Relaxed structures: GaSb/In0.75Al0.1875Ga0.0625As on GaSb(001)

Each layer is strained to the substrate's lattice, and an alloy is one quasirandom cell.

Bulk In0.75Al0.1875Ga0.0625As, strained in its (001) plane (3 Al, 16 As, 1 Ga and 12 In atoms), relaxed in r2SCAN+rVV10:
32
Lattice="8.6394 0 0 0 8.6394 0 0 0 11.6607" pbc="T T T"
In 4.337 4.341 0.704
In 8.622 4.341 0.69
Al 4.338 8.622 0.711
In 8.623 8.619 0.693
As 6.371 0 2.124
As 2.27 8.627 2.095
As 2.167 4.327 2.181
As 6.473 4.319 2.212
In 2.222 2.139 3.671
In 6.425 2.14 3.678
In 2.22 6.497 3.663
In 6.421 6.499 3.672
As 8.635 2.152 5.104
As 0.002 6.488 5.073
As 4.334 2.159 5.302
As 4.319 6.481 5.275
Ga 4.334 4.338 6.605
In 8.617 4.337 6.587
Al 4.336 8.622 6.593
In 8.617 8.623 6.582
As 2.258 -0.001 7.924
As 2.263 4.32 7.964
As 6.368 4.418 8.05
As 6.376 8.539 8.013
In 2.219 2.14 9.448
In 6.424 2.141 9.446
Al 6.423 6.5 9.447
In 2.214 6.499 9.45
As 8.538 6.48 10.783
As 0.002 2.16 10.871
As 4.422 6.583 10.934
As 4.323 2.059 11.025

A superlattice of the two layers (4 Al, 24 As, 25 Ga, 19 In and 24 Sb atoms), relaxed in r2SCAN:
96
Lattice="8.6394 0 0 0 8.6394 0 0 0 35.8344" pbc="T T T"
Ga 0.005 0.003 0.817
Ga 4.315 0.003 0.834
Ga 0.005 4.316 0.782
Ga 4.316 4.316 0.823
Sb 2.155 0.001 2.344
Sb 6.485 0.003 2.335
Sb 2.15 4.318 2.328
Sb 6.491 4.316 2.319
Ga 6.485 2.163 3.847
Ga 2.156 6.476 3.849
Ga 6.486 6.476 3.842
Ga 2.156 2.163 3.852
Sb 0 2.161 5.375
Sb 4.322 2.162 5.366
Sb 0 6.478 5.373
Sb 4.323 6.477 5.364
Ga 0 0 6.892
Ga 4.321 0 6.887
Ga 0 4.32 6.892
Ga 4.321 4.32 6.888
Sb 2.16 0 8.412
Sb 6.481 0 8.414
Sb 2.161 4.32 8.409
Sb 6.48 4.32 8.41
Ga 2.16 2.163 9.933
Ga 6.482 2.163 9.934
Ga 2.16 6.477 9.933
Ga 6.482 6.477 9.934
Sb 0.001 2.169 11.459
Sb 4.321 2.163 11.451
Sb 0.001 6.471 11.459
Sb 4.32 6.477 11.451
Ga 0 0 12.966
Ga 4.321 0 12.966
Ga 0 4.321 13.004
Ga 4.321 4.32 12.977
Sb 2.16 0 14.48
Sb 6.481 -0.001 14.482
Sb 2.177 4.32 14.518
Sb 6.464 4.32 14.519
Ga 2.179 2.142 16.023
Ga 6.461 2.142 16.025
Ga 2.179 6.497 16.024
Ga 6.461 6.497 16.028
Sb 0.002 2.16 17.502
Sb 0.003 6.48 17.508
Sb 4.319 2.068 17.564
Sb 4.318 6.574 17.57
In 0 0.004 19.248
Al 4.317 0.005 19.23
In 4.319 4.316 19.197
In 0.002 4.316 19.25
As 2.277 0.012 20.648
As 6.36 0.005 20.634
As 2.185 4.306 20.731
As 6.455 4.315 20.719
In 2.229 2.142 22.235
In 6.415 2.142 22.202
In 2.228 6.495 22.188
In 6.412 6.497 22.185
As 8.624 2.151 23.631
As 8.637 6.49 23.582
As 4.344 2.157 23.844
As 4.321 6.483 23.799
Ga 4.336 4.34 25.13
In 8.612 4.342 25.104
Al 4.338 8.62 25.119
In 8.612 8.62 25.101
As 2.257 8.638 26.439
As 2.262 4.32 26.477
As 6.373 8.537 26.532
As 6.367 4.419 26.568
In 2.225 2.14 27.961
In 6.42 2.141 27.958
In 2.217 6.498 27.961
Al 6.419 6.5 27.958
As 8.536 6.479 29.272
As 0.001 2.162 29.368
As 4.425 6.581 29.447
As 4.324 2.061 29.545
In 8.617 4.346 30.834
In 8.619 8.614 30.832
In 4.34 4.346 30.888
Al 4.341 8.618 30.882
As 2.252 8.615 32.234
As 2.146 4.339 32.333
As 6.387 8.634 32.281
As 6.493 4.323 32.382
In 2.176 2.132 33.782
In 6.467 2.132 33.829
In 2.176 6.504 33.822
In 6.465 6.506 33.841
As 0.013 2.138 35.316
As 0.006 6.501 35.333
As 4.308 2.155 35.35
As 4.315 6.483 35.37
